Relaxed crystal structures

Ba2EuMoO6 (Fm-3m), relaxed in r2SCAN:
{"group": "Fm-3m", "cell": {"a": 8.516}, "sites": [["Ba", "8c", 0.25, 0.25, 0.25], ["Eu", "4a", 0, 0, 0], ["Mo", "4b", 0.5, 0.5, 0.5], ["O", "24e", 0.272, 0, 0]]}

Ba2FeMoO6 (Fm-3m), relaxed in r2SCAN:
{"group": "Fm-3m", "cell": {"a": 8.065}, "sites": [["Ba", "8c", 0.25, 0.25, 0.25], ["Fe", "4a", 0, 0, 0], ["Mo", "4b", 0.5, 0.5, 0.5], ["O", "24e", 0.2577, 0, 0]]}

Ba2AlMoO6 (Fm-3m), relaxed in r2SCAN:
{"group": "Fm-3m", "cell": {"a": 7.927}, "sites": [["Ba", "8c", 0.25, 0.25, 0.25], ["Al", "4a", 0, 0, 0], ["Mo", "4b", 0.5, 0.5, 0.5], ["O", "24e", 0.2481, 0, 0]]}

Ba2CuMoO6 (I4/mmm), relaxed in r2SCAN:
{"group": "I4/mmm", "cell": {"a": 5.539, "c": 8.722}, "sites": [["Ba", "4d", 0, 0.5, 0.25], ["Cu", "2a", 0, 0, 0], ["Mo", "2b", 0, 0, 0.5], ["O", "4e", 0, 0, 0.2815], ["O", "8h", 0.2534, 0.2534, 0]]}

Ba2HgMoO6 (R-3), relaxed in r2SCAN:
{"group": "R-3", "cell": {"a": 6.007, "c": 14.406}, "sites": [["Ba", "6c", 0, 0, 0.2503], ["Hg", "3a", 0, 0, 0], ["Mo", "3b", 0, 0, 0.5], ["O", "18f", 0.2353, 0.3704, 0.0901]]}

BaSnMo2O6 (R3m), relaxed in r2SCAN:
{"group": "R3m", "cell": {"a": 5.713, "c": 14.063}, "sites": [["Ba", "3a", 0, 0, 0], ["Sn", "3a", 0, 0, 0.5327], ["Mo", "3a", 0, 0, 0.2397], ["Mo", "3a", 0, 0, 0.7502], ["O", "9b", 0.5076, 0.4924, -0.0149], ["O", "9b", 0.5003, 0.4997, 0.4952]]}

Ba2CoMoO6 (I4/mmm), relaxed in r2SCAN:
{"group": "I4/mmm", "cell": {"a": 5.647, "c": 8.275}, "sites": [["Ba", "4d", 0, 0.5, 0.25], ["Co", "2a", 0, 0, 0], ["Mo", "2b", 0, 0, 0.5], ["O", "4e", 0, 0, 0.2671], ["O", "8h", 0.2581, 0.2581, 0]]}

Ba2CrMoO6 (Fm-3m), relaxed in r2SCAN:
{"group": "Fm-3m", "cell": {"a": 7.991}, "sites": [["Ba", "8c", 0.25, 0.25, 0.25], ["Cr", "4a", 0, 0, 0], ["Mo", "4b", 0.5, 0.5, 0.5], ["O", "24e", 0.2524, 0, 0]]}

Ba2CuMoO6 (I4/mmm), relaxed in HSE06:
{"group": "I4/mmm", "cell": {"a": 5.531, "c": 8.705}, "sites": [["Ba", "4d", 0, 0.5, 0.25], ["Cu", "2a", 0, 0, 0], ["Mo", "2b", 0, 0, 0.5], ["O", "4e", 0, 0, 0.2829], ["O", "8h", 0.2549, 0.2549, 0]]}
